Relaxed structures: R-3m Y2C(10-14) on Pnma YAlO3(001)

3 cells of Y2C(10-14) on 2 of YAlO3(001), with [20-2-1] along [010]; the film is strained by −0.4% and −2.0% in the plane and +1.1% along its normal. The learned potential PET-MAD placed the film on the substrate, for up to three pairs of terminations. DFT then relaxed up to 6 Å on each side of the interface, with the rest of the substrate held and the rest of the film rigid, and the same atoms of each slab alone.

The interface (28 Al, 15 C, 84 O and 58 Y atoms), relaxed in r2SCAN+rVV10:
185
Lattice="0 7.3587 0 -10.6164 0 0 0 0 44.8" pbc="T T F"
O -7.224 0.106 7.228
O -1.916 0.106 7.228
O -8.912 3.605 7.316
O -3.604 3.605 7.316
O -10.472 5.619 7.828
O -5.163 5.619 7.828
Y -7.856 1.975 8.213
Y -2.548 1.975 8.213
Y -8.159 5.644 8.155
Y -2.851 5.644 8.155
Al -10.424 3.791 8.299
Al -5.116 3.791 8.299
Al -5.666 7.308 8.256
Al -0.358 7.308 8.256
O -5.422 1.831 8.421
O -0.114 1.831 8.421
O -6.816 3.99 9.185
O -1.508 3.99 9.185
O -6.749 6.945 9.61
O -1.44 6.945 9.61
O -9.423 7.127 9.641
O -4.115 7.127 9.641
O -9.529 3.94 9.881
O -4.221 3.94 9.881
O -8.046 1.857 10.442
O -2.738 1.857 10.442
Y -5.52 5.529 10.817
Y -0.212 5.529 10.817
Y -10.365 1.824 10.869
Y -5.057 1.824 10.869
Al -7.955 3.687 10.883
Al -2.647 3.687 10.883
Al -7.955 7.352 10.888
Al -2.647 7.352 10.888
O -7.866 5.495 11.331
O -2.558 5.495 11.331
O -6.384 3.365 11.91
O -1.076 3.365 11.91
O -6.432 0.361 12.008
O -1.124 0.361 12.008
O -9.096 0.319 12.353
O -3.788 0.319 12.353
O -9.049 3.343 12.417
O -3.74 3.343 12.417
O -10.505 5.519 13.035
O -5.197 5.519 13.035
Y -7.686 1.84 13.404
Y -2.378 1.84 13.404
Al -5.308 0 13.464
Al 0 0 13.464
Al -5.308 3.679 13.464
Al 0 3.679 13.464
Y -8.239 5.519 13.525
Y -2.93 5.519 13.525
O -5.419 1.84 13.894
O -0.111 1.84 13.894
O -6.864 4.001 14.531
O -1.556 4.001 14.531
O -6.864 7.037 14.531
O -1.556 7.037 14.531
O -9.518 4.001 14.982
O -4.21 4.001 14.982
O -9.518 7.037 14.982
O -4.21 7.037 14.982
O -8.073 1.84 15.619
O -2.765 1.84 15.619
Al -7.962 0 16.048
Al -2.654 0 16.048
Al -7.962 3.679 16.048
Al -2.654 3.679 16.048
Y -5.585 5.519 15.988
Y -0.276 5.519 15.988
Y -10.34 1.84 16.109
Y -5.032 1.84 16.109
O -7.851 5.519 16.478
O -2.543 5.519 16.478
O -6.406 0.322 17.115
O -1.098 0.322 17.115
O -6.406 3.357 17.115
O -1.098 3.357 17.115
O -9.06 0.322 17.566
O -3.752 0.322 17.566
O -9.06 3.357 17.566
O -3.752 3.357 17.566
O -10.505 5.519 18.203
O -5.197 5.519 18.203
Al -5.308 0 18.633
Al 0 0 18.633
Y -7.686 1.84 18.572
Y -2.378 1.84 18.572
Al -5.308 3.679 18.633
Al 0 3.679 18.633
Y -8.239 5.519 18.693
Y -2.93 5.519 18.693
O -5.419 1.84 19.062
O -0.111 1.84 19.062
O -6.87 4.004 19.708
O -1.568 4.018 19.664
O -6.87 7.035 19.708
O -1.564 7.025 19.67
O -4.209 7.021 20.148
O -9.505 3.988 20.166
O -4.214 4.009 20.173
O -9.507 7.054 20.17
O -8.093 1.839 20.825
O -2.778 1.845 20.758
Y -0.342 5.521 21.026
Al -7.948 0.003 21.22
Y -10.335 1.836 21.214
Al -7.946 3.676 21.225
Y -5.547 5.523 21.175
Al -2.668 0.021 21.259
Al -2.66 3.66 21.266
Y -5.006 1.841 21.372
O -7.879 5.52 21.655
O -2.535 5.517 21.716
O -1.024 0.279 22.126
O -1.006 3.411 22.1
O -6.471 0.292 22.324
O -6.455 3.386 22.322
O -3.773 0.303 22.707
O -3.719 3.391 22.786
O -9.128 0.424 22.94
O -9.123 3.256 22.923
O -10.363 5.523 23.343
O -5.367 5.516 23.443
Al -0.087 3.826 23.527
Al -0.095 7.219 23.551
Y -7.587 1.841 23.852
Al -5.314 3.685 23.909
Y -7.89 5.541 23.87
Al -5.341 7.347 23.891
Y -2.977 5.501 24.027
O -5.324 1.84 24.096
Y -2.947 1.776 24.428
O -1.326 3.608 24.728
O -1.266 0.1 24.799
O -6.995 3.825 24.938
O -6.995 7.233 24.942
O -4.039 7.101 25.144
Y -0.875 3.486 26.852
Y -0.846 0.177 26.999
Y -7.847 3.515 26.997
Y -7.826 0.198 27.101
C -9.638 1.854 27.112
C -2.675 1.883 27.141
Y -4.465 3.517 27.085
Y -4.452 0.177 27.225
C -6.187 1.902 27.468
Y -9.677 1.734 29.536
Y -2.595 1.741 29.582
C -0.834 0.074 29.729
C -7.929 0.037 29.796
C -4.349 0.055 29.819
Y -6.165 1.745 29.758
Y -9.689 5.732 29.788
Y -2.605 5.728 29.817
Y -6.154 5.712 29.862
Y -7.918 7.354 32.222
Y -4.38 7.354 32.222
Y -0.841 7.354 32.222
C -9.688 5.646 32.336
C -6.149 5.646 32.336
C -2.61 5.646 32.336
Y -7.918 3.938 32.45
Y -4.38 3.938 32.45
Y -0.841 3.938 32.45
Y -9.689 5.614 34.844
Y -6.15 5.614 34.844
Y -2.611 5.614 34.844
C -7.921 3.906 34.942
C -4.383 3.906 34.942
C -0.844 3.906 34.942
Y -9.688 2.199 34.973
Y -6.149 2.199 34.973
Y -2.61 2.199 34.973
C -9.692 2.077 37.377
C -6.153 2.077 37.377
C -2.614 2.077 37.377
Y -7.919 3.792 37.391
Y -4.38 3.792 37.391
Y -0.841 3.792 37.391
Y -7.922 0.516 37.647
Y -4.383 0.516 37.647
Y -0.845 0.516 37.647

The strained slab of R-3m Y2C(10-14) alone (15 C and 30 Y atoms), relaxed in r2SCAN+rVV10:
45
Lattice="0 7.3587 0 -10.6164 0 0 0 0 24" pbc="T T F"
Y -8.06 3.607 6.725
Y -4.521 3.607 6.725
Y -0.983 3.607 6.725
Y -8.059 0.322 6.957
Y -4.52 0.322 6.957
Y -0.981 0.322 6.957
C -9.83 2.037 6.975
C -6.292 2.037 6.975
C -2.753 2.037 6.975
C -8.058 0.191 9.381
C -4.52 0.191 9.381
C -0.981 0.191 9.381
Y -9.827 1.901 9.363
Y -6.289 1.901 9.363
Y -2.75 1.901 9.363
Y -9.826 5.821 9.5
Y -6.287 5.821 9.5
Y -2.749 5.821 9.5
Y -8.055 0.126 11.883
Y -4.516 0.126 11.883
Y -0.978 0.126 11.883
C -9.825 5.776 11.998
C -6.286 5.776 11.998
C -2.747 5.776 11.998
Y -8.055 4.069 12.112
Y -4.516 4.069 12.112
Y -0.978 4.069 12.112
Y -9.825 5.745 14.506
Y -6.287 5.745 14.506
Y -2.748 5.745 14.506
Y -9.825 2.33 14.634
Y -6.286 2.33 14.634
Y -2.747 2.33 14.634
C -8.058 4.036 14.603
C -4.519 4.036 14.603
C -0.98 4.036 14.603
C -9.828 2.208 17.039
C -6.29 2.208 17.039
C -2.751 2.208 17.039
Y -8.055 3.923 17.053
Y -4.516 3.923 17.053
Y -0.978 3.923 17.053
Y -8.059 0.647 17.308
Y -4.52 0.647 17.308
Y -0.981 0.647 17.308

The interface (28 Al, 15 C, 84 O and 58 Y atoms), relaxed in r2SCAN+rVV10:
185
Lattice="0 7.3587 0 -10.6164 0 0 0 0 43.2" pbc="T T F"
O -8.899 0.129 6.58
O -3.591 0.129 6.58
O -8.899 3.551 6.578
O -3.59 3.551 6.578
O -10.599 5.519 7.119
O -5.291 5.519 7.119
Y -7.851 1.843 7.415
Y -2.543 1.843 7.415
Y -8.189 5.521 7.386
Y -2.881 5.521 7.386
Al -10.458 3.725 7.542
Al -5.15 3.725 7.542
Al -10.459 7.313 7.543
Al -5.151 7.313 7.543
O -5.518 1.84 7.612
O -0.21 1.84 7.612
O -6.829 3.954 8.504
O -1.521 3.954 8.504
O -6.828 7.083 8.507
O -1.52 7.083 8.507
O -9.535 3.957 9.095
O -4.227 3.957 9.095
O -9.534 7.078 9.094
O -4.226 7.078 9.094
O -8.104 1.839 9.627
O -2.796 1.839 9.627
Y -5.6 5.519 9.973
Y -0.292 5.519 9.973
Al -7.952 0.001 10.059
Al -2.644 0.001 10.059
Y -10.363 1.84 10.113
Y -5.055 1.84 10.113
Al -7.952 3.677 10.059
Al -2.644 3.677 10.059
O -7.826 5.518 10.485
O -2.518 5.518 10.485
O -6.411 0.337 11.131
O -1.103 0.337 11.131
O -6.411 3.342 11.131
O -1.103 3.342 11.131
O -9.051 0.328 11.602
O -3.743 0.328 11.602
O -9.051 3.351 11.602
O -3.743 3.351 11.602
O -10.505 5.519 12.216
O -5.197 5.519 12.216
Al -5.308 0 12.646
Al 0 0 12.646
Y -7.686 1.84 12.585
Y -2.378 1.84 12.585
Al -5.308 3.679 12.646
Al 0 3.679 12.646
Y -8.239 5.519 12.707
Y -2.93 5.519 12.707
O -5.419 1.84 13.075
O -0.111 1.84 13.075
O -6.864 4.001 13.712
O -1.556 4.001 13.712
O -6.864 7.037 13.712
O -1.556 7.037 13.712
O -9.518 4.001 14.164
O -4.21 4.001 14.164
O -9.518 7.037 14.164
O -4.21 7.037 14.164
O -8.073 1.84 14.801
O -2.765 1.84 14.801
Al -7.962 0 15.23
Al -2.654 0 15.23
Al -7.962 3.679 15.23
Al -2.654 3.679 15.23
Y -5.585 5.519 15.169
Y -0.276 5.519 15.169
Y -10.34 1.84 15.291
Y -5.032 1.84 15.291
O -7.851 5.519 15.659
O -2.543 5.519 15.659
O -6.406 0.322 16.296
O -1.098 0.322 16.296
O -6.406 3.357 16.296
O -1.098 3.357 16.296
O -9.06 0.322 16.748
O -3.752 0.322 16.748
O -9.06 3.357 16.748
O -3.752 3.357 16.748
O -10.505 5.519 17.385
O -5.197 5.519 17.385
Al -5.308 0 17.814
Al 0 0 17.814
Y -7.686 1.84 17.753
Y -2.378 1.84 17.753
Al -5.308 3.679 17.814
Al 0 3.679 17.814
Y -8.239 5.519 17.875
Y -2.93 5.519 17.875
O -5.419 1.84 18.243
O -0.111 1.84 18.243
O -1.59 3.997 18.818
O -1.588 7.039 18.82
O -6.858 3.996 18.886
O -6.858 7.042 18.885
O -9.495 4.005 19.335
O -9.496 7.037 19.338
O -4.226 3.962 19.351
O -4.227 7.078 19.359
O -8.108 1.841 19.994
O -2.752 1.834 20
Y -5.555 5.519 20.303
Y -0.307 5.52 20.278
Al -7.963 0.011 20.407
Al -7.963 3.672 20.409
Al -2.642 3.675 20.406
Al -2.644 7.358 20.41
Y -10.365 1.835 20.496
Y -4.986 1.846 20.453
O -7.801 5.522 20.82
O -2.619 5.518 20.775
O -1.019 0.134 21.263
O -1.013 3.544 21.255
O -6.405 0.361 21.459
O -6.399 3.335 21.465
O -9.002 0.301 22.045
O -3.71 0.268 22.045
O -8.999 3.377 22.035
O -3.704 3.397 22.002
O -10.359 5.519 22.607
O -5.256 5.532 22.572
Al -0.113 0.024 22.81
Al -0.097 3.651 22.793
Al -5.386 0.002 22.926
Al -5.353 3.696 22.922
Y -7.605 1.843 23.04
Y -8.06 5.535 23.014
Y -2.798 5.514 23.037
O -0.271 1.839 23.052
O -5.246 1.844 23.443
Y -2.618 1.824 23.441
O -1.505 3.92 23.925
O -1.521 7.112 23.944
O -6.898 3.866 24.094
O -6.891 7.188 24.094
C -2.899 1.829 26.029
Y -4.785 3.429 25.959
Y -1.09 3.494 26.003
Y -1.076 0.12 26.107
Y -8.084 3.514 26.105
Y -8.094 0.179 26.218
Y -4.793 0.164 26.214
C -9.85 1.857 26.241
C -6.449 1.881 26.504
Y -2.888 1.718 28.548
Y -9.945 1.724 28.624
C -4.631 0.032 28.705
C -1.131 0.046 28.721
C -8.192 0.014 28.793
Y -6.418 1.727 28.786
Y -9.956 5.699 28.815
Y -2.885 5.69 28.816
Y -6.429 5.665 28.874
Y -8.193 7.336 31.215
Y -4.654 7.336 31.215
Y -1.115 7.336 31.215
C -9.962 5.628 31.33
C -6.424 5.628 31.33
C -2.885 5.628 31.33
Y -8.193 3.92 31.444
Y -4.654 3.92 31.444
Y -1.115 3.92 31.444
Y -9.963 5.597 33.838
Y -6.424 5.597 33.838
Y -2.886 5.597 33.838
C -8.196 3.888 33.935
C -4.657 3.888 33.935
C -1.118 3.888 33.935
Y -9.962 2.181 33.966
Y -6.424 2.181 33.966
Y -2.885 2.181 33.966
C -9.966 2.059 36.371
C -6.428 2.059 36.371
C -2.889 2.059 36.371
Y -8.193 3.775 36.385
Y -4.654 3.775 36.385
Y -1.116 3.775 36.385
Y -8.197 0.498 36.64
Y -4.658 0.498 36.64
Y -1.119 0.498 36.64
